Relaxed structures: P-3m1 Sm2O2S(01-11) on Amm2 SrNb6O16(010)

2 cells of Sm2O2S(01-11) on 1 of SrNb6O16(010), with [2-1-10] along [100]; the film is strained by −0.9% and −1.5% in the plane and +1.3% along its normal. The learned potential PET-MAD placed the film on the substrate, for up to three pairs of terminations. DFT then relaxed up to 6 Å on each side of the interface, with the rest of the substrate held and the rest of the film rigid, and the same atoms of each slab alone.

The interface (24 Nb, 88 O, 12 S, 24 Sm and 4 Sr atoms), relaxed in r2SCAN+rVV10:
152
Lattice="3.8582 0 0 0 14.8051 0 0 0 51.2" pbc="T T F"
O 1.882 4.424 6.638
O 3.836 2.37 7.35
Nb 1.953 2.936 7.712
O 3.797 5.824 7.841
O 1.902 7.828 7.811
Nb 1.774 5.99 8.012
O 1.893 13.293 8.146
Sr 3.81 14.705 8.518
O 1.887 1.362 9.034
O 1.929 4.085 9.145
O 1.918 10.433 9.139
Nb 2.066 8.612 9.643
Nb 1.869 12.247 9.658
O 0.017 8.449 9.762
O 3.827 12.462 9.809
O 1.898 6.43 9.93
O 3.808 1.2 10.819
O 1.911 14.034 10.918
Nb 1.782 1.202 11.029
Nb 2.027 4.875 11.202
O 0.012 5.118 11.256
O 1.937 3.054 11.588
O 1.924 8.689 11.612
O 1.924 11.685 11.719
O 1.929 0.619 12.957
O 1.929 5.731 12.957
Sr 0 7.399 12.957
O 0 9.996 12.957
Nb 1.929 10.228 12.957
O 0 13.265 12.957
Nb 1.929 13.394 12.957
O 1.929 11.663 14.245
O 1.929 8.649 14.271
O 1.929 3.175 14.472
O 0 5.337 14.726
Nb 1.929 4.996 14.834
O 0 1.27 14.885
Nb 1.929 1.252 14.878
O 1.929 13.993 14.944
O 1.929 6.59 16.128
O 0 8.672 16.188
Nb 1.929 8.655 16.194
Nb 1.929 12.399 16.238
O 0 12.739 16.346
O 1.929 10.578 16.601
O 1.929 1.247 16.802
O 1.929 4.261 16.827
O 0 2.594 18.115
Nb 1.929 2.825 18.115
O 0 5.863 18.115
Nb 1.929 5.992 18.115
O 1.929 8.021 18.115
O 1.929 13.133 18.115
Sr 0 14.802 18.115
O 1.929 1.247 19.429
O 1.929 4.261 19.403
O 1.929 10.578 19.63
O 0 12.739 19.884
O 0 8.672 20.043
Nb 1.929 8.655 20.036
Nb 1.929 12.399 19.992
O 1.929 6.59 20.103
O 0 1.27 21.346
O 1.929 13.993 21.286
Nb 1.929 1.252 21.353
Nb 1.929 4.996 21.397
O 0 5.337 21.505
O 1.93 3.18 21.764
O 1.927 11.609 21.947
O 1.927 8.671 21.975
Sr 0.01 7.357 23.18
Nb 2.01 10.248 23.244
O 3.833 13.266 23.213
Nb 1.788 13.494 23.244
O 1.899 0.668 23.302
O 1.934 5.721 23.261
O 0.011 9.958 23.399
O 1.9 11.736 24.449
O 1.936 8.556 24.674
O 0.006 5.558 25.01
O 3.856 1.535 25.204
O 1.929 14.025 25.22
Nb 1.933 5.234 25.282
Nb 1.948 1.321 25.501
O 1.931 3.481 25.789
Nb 1.984 12.425 26.366
Nb 1.934 8.58 26.548
O 1.956 10.486 26.575
O 0.018 12.493 26.6
O 1.94 6.529 26.679
O 0.012 8.368 26.95
O 1.94 0.777 27.182
O 1.94 12.555 28.326
O 0.011 4.959 28.394
Sm 1.941 4.016 29.025
Sm 0.013 11.467 29.076
Sm 0.011 6.986 29.232
S 1.94 9.238 29.215
S 0.012 1.892 29.328
Sm 1.94 14.695 29.417
O 1.94 6.112 30.101
O 0.011 13.499 30.101
O 1.941 3.614 31.339
O 0.013 10.983 31.291
Sm 0.012 2.594 32.052
Sm 1.942 9.932 32.063
S 1.941 0.389 32.239
S 0.012 7.813 32.191
Sm 1.942 5.65 32.408
Sm 0.013 13.038 32.42
O 1.942 11.975 33.146
O 0.013 4.616 33.172
O 0.013 2.083 34.352
O 1.942 9.486 34.352
Sm 1.941 1.108 35.059
Sm 0.012 8.511 35.059
S 1.941 6.28 35.269
S 0.012 13.682 35.269
Sm 0.014 4.045 35.479
Sm 1.944 11.448 35.479
O 1.943 3.072 36.185
O 0.014 10.475 36.185
O 1.942 0.595 37.405
O 0.013 7.998 37.405
Sm 1.941 7.023 38.112
Sm 0.012 14.425 38.112
S 0.012 4.792 38.322
S 1.941 12.194 38.322
Sm 1.944 2.558 38.532
Sm 0.014 9.96 38.532
O 0.014 1.585 39.237
O 1.943 8.987 39.237
O 1.942 6.5 40.358
O 0.013 13.902 40.358
Sm 0.013 5.499 41.014
Sm 1.942 12.902 41.014
S 1.94 3.288 41.214
S 0.01 10.691 41.214
Sm 0.014 1.113 41.463
Sm 1.943 8.516 41.463
O 1.943 0.111 42.115
O 0.014 7.514 42.115
O 0.013 4.958 43.176
O 1.942 12.36 43.176
Sm 1.94 3.993 43.871
Sm 0.011 11.395 43.871
S 0.012 1.868 44.287
Sm 0.013 6.943 44.279
S 1.941 9.271 44.287
Sm 1.942 14.346 44.279
O 1.943 5.968 44.845
O 0.014 13.371 44.845

The strained slab of P-3m1 Sm2O2S(01-11) alone (24 O, 12 S and 24 Sm atoms), relaxed in r2SCAN+rVV10:
60
Lattice="3.8582 0 0 0 14.8051 0 0 0 30.24" pbc="T T F"
O 0.02 5.333 6.758
O 1.949 12.735 6.758
S 0.021 2.033 7.387
Sm 1.95 4.302 7.373
S 1.95 9.436 7.387
Sm 0.021 11.704 7.373
Sm 0.02 7.316 7.795
Sm 1.95 14.719 7.795
O 1.949 6.313 8.545
O 0.02 13.716 8.545
O 1.95 3.744 9.623
O 0.02 11.146 9.623
Sm 0.021 2.711 10.339
Sm 1.95 10.114 10.339
S 1.95 0.558 10.576
S 0.021 7.961 10.576
Sm 1.95 5.777 10.783
Sm 0.021 13.18 10.783
O 0.021 4.723 11.485
O 1.95 12.126 11.485
O 0.02 2.235 12.675
O 1.95 9.638 12.675
Sm 1.949 1.26 13.383
Sm 0.019 8.663 13.383
S 1.949 6.432 13.592
S 0.019 13.835 13.592
Sm 0.022 4.198 13.803
Sm 1.951 11.6 13.803
O 1.95 3.224 14.508
O 0.021 10.627 14.508
O 1.95 0.747 15.728
O 0.02 8.15 15.728
Sm 1.949 7.175 16.435
Sm 0.019 14.578 16.435
S 0.019 4.944 16.645
S 1.949 12.347 16.645
Sm 1.951 2.71 16.855
Sm 0.022 10.112 16.855
O 0.021 1.737 17.56
O 1.95 9.139 17.56
O 1.95 6.652 18.681
O 0.02 14.054 18.681
Sm 0.02 5.652 19.337
Sm 1.949 13.054 19.337
S 1.947 3.44 19.537
S 0.018 10.843 19.537
Sm 0.021 1.265 19.786
Sm 1.95 8.668 19.786
O 1.95 0.264 20.438
O 0.021 7.666 20.438
O 0.021 5.11 21.499
O 1.95 12.512 21.499
Sm 1.948 4.145 22.194
Sm 0.019 11.547 22.194
S 0.02 2.02 22.61
Sm 0.021 7.095 22.602
S 1.949 9.423 22.61
Sm 1.95 14.498 22.602
O 1.95 6.121 23.169
O 0.021 13.523 23.169

The interface (24 Nb, 88 O, 12 S, 24 Sm and 4 Sr atoms), relaxed in r2SCAN+rVV10:
152
Lattice="3.8582 0 0 0 14.8051 0 0 0 51.2" pbc="T T F"
O 1.938 1.073 6.67
O 0.021 8.468 7.197
O 1.962 10.428 7.162
O 0.031 12.49 7.24
O 1.95 6.51 7.479
Nb 1.921 8.445 7.614
Nb 1.837 12.226 7.707
Nb 1.938 1.299 8.354
O 1.939 3.468 8.544
O 0.01 1.399 8.761
O 1.956 13.978 8.758
Nb 1.943 5.21 8.917
O 0.012 5.585 9.13
O 1.925 8.556 9.435
O 1.854 11.618 9.506
O 3.855 9.961 10.747
O 1.892 0.66 10.824
O 3.853 13.252 10.803
Nb 1.828 13.599 10.77
O 1.935 5.748 10.882
Nb 1.989 10.249 10.916
Sr 0.005 7.36 10.969
O 1.917 8.662 12.124
O 1.933 11.624 12.122
O 1.929 3.175 12.357
O 0 5.337 12.611
Nb 1.929 4.996 12.719
O 0 1.27 12.77
Nb 1.929 1.252 12.764
O 1.929 13.993 12.83
O 1.929 6.59 14.014
O 0 8.672 14.073
Nb 1.929 8.655 14.08
Nb 1.929 12.399 14.124
O 0 12.739 14.232
O 1.929 10.578 14.486
O 1.929 1.247 14.687
O 1.929 4.261 14.713
O 0 2.594 16.001
Nb 1.929 2.825 16.001
O 0 5.863 16.001
Nb 1.929 5.992 16.001
O 1.929 8.021 16.001
O 1.929 13.133 16.001
Sr 0 14.802 16.001
O 1.929 1.247 17.314
O 1.929 4.261 17.289
O 1.929 10.578 17.516
O 0 12.739 17.77
O 0 8.672 17.929
Nb 1.929 8.655 17.922
Nb 1.929 12.399 17.878
O 1.929 6.59 17.988
O 0 1.27 19.231
Nb 1.929 1.252 19.238
O 1.929 13.993 19.172
Nb 1.929 4.996 19.282
O 0 5.337 19.39
O 1.929 3.175 19.644
O 1.929 8.649 19.846
O 1.929 11.663 19.871
O 1.929 0.619 21.159
O 1.929 5.731 21.159
Sr 0 7.399 21.159
O 0 9.996 21.159
Nb 1.929 10.228 21.159
O 0 13.265 21.159
Nb 1.929 13.394 21.159
O 1.927 11.691 22.387
O 1.942 3.044 22.478
O 1.933 8.73 22.516
O 0.003 5.111 22.878
Nb 2.025 4.853 22.968
Nb 1.815 1.211 23.072
O 1.92 14.043 23.185
O 3.83 1.196 23.324
O 1.886 6.554 24.105
O 3.833 12.46 24.261
O 0.036 8.551 24.4
Nb 1.871 12.226 24.433
Nb 2.091 8.64 24.462
O 1.87 4.109 24.925
O 1.921 10.446 25.032
O 1.915 1.39 25.105
Sr 3.825 14.664 25.631
O 1.903 13.257 25.943
O 3.721 5.874 25.964
Nb 1.645 6.05 26.009
Nb 1.933 2.858 26.425
O 1.884 7.899 26.383
O 3.855 2.344 26.662
O 1.88 4.618 27.32
O 1.942 2.379 28.389
O 0.021 9.95 28.351
Sm 1.951 8.882 28.843
S 1.951 14.093 29.032
Sm 0.016 1.432 29.148
S 0.033 6.653 29.197
Sm 0.023 11.877 29.397
Sm 1.955 4.573 29.564
O 1.952 10.926 30.139
O 0.023 3.458 30.214
O 1.958 8.377 31.261
O 0.024 0.929 31.361
Sm 0.029 7.367 32.001
Sm 1.954 14.698 32.067
S 0.025 12.57 32.223
S 1.956 5.171 32.303
Sm 1.956 10.38 32.4
Sm 0.026 2.988 32.496
O 1.955 1.93 33.178
O 0.028 9.358 33.157
O 0.026 6.851 34.36
O 1.956 14.253 34.36
Sm 1.955 5.876 35.067
Sm 0.025 13.278 35.067
S 0.026 3.645 35.277
S 1.955 11.047 35.277
Sm 1.957 1.41 35.487
Sm 0.028 8.813 35.487
O 0.027 0.437 36.192
O 1.956 7.84 36.192
O 1.956 5.363 37.413
O 0.026 12.765 37.413
Sm 0.025 4.388 38.12
Sm 1.955 11.79 38.12
S 1.955 2.157 38.33
S 0.026 9.559 38.33
Sm 1.957 7.325 38.54
Sm 0.028 14.728 38.54
O 0.027 6.352 39.245
O 1.956 13.755 39.245
O 0.026 3.865 40.366
O 1.956 11.267 40.366
Sm 1.955 2.864 41.022
Sm 0.026 10.267 41.022
S 0.024 0.653 41.221
S 1.953 8.055 41.221
Sm 0.027 5.881 41.471
Sm 1.957 13.283 41.471
O 1.957 4.879 42.123
O 0.027 12.281 42.123
O 1.956 2.323 43.184
O 0.026 9.725 43.184
Sm 0.025 1.357 43.879
Sm 1.954 8.76 43.879
Sm 1.956 4.308 44.286
S 0.026 6.636 44.295
Sm 0.027 11.711 44.286
S 1.955 14.038 44.295
O 0.027 3.333 44.853
O 1.956 10.736 44.853
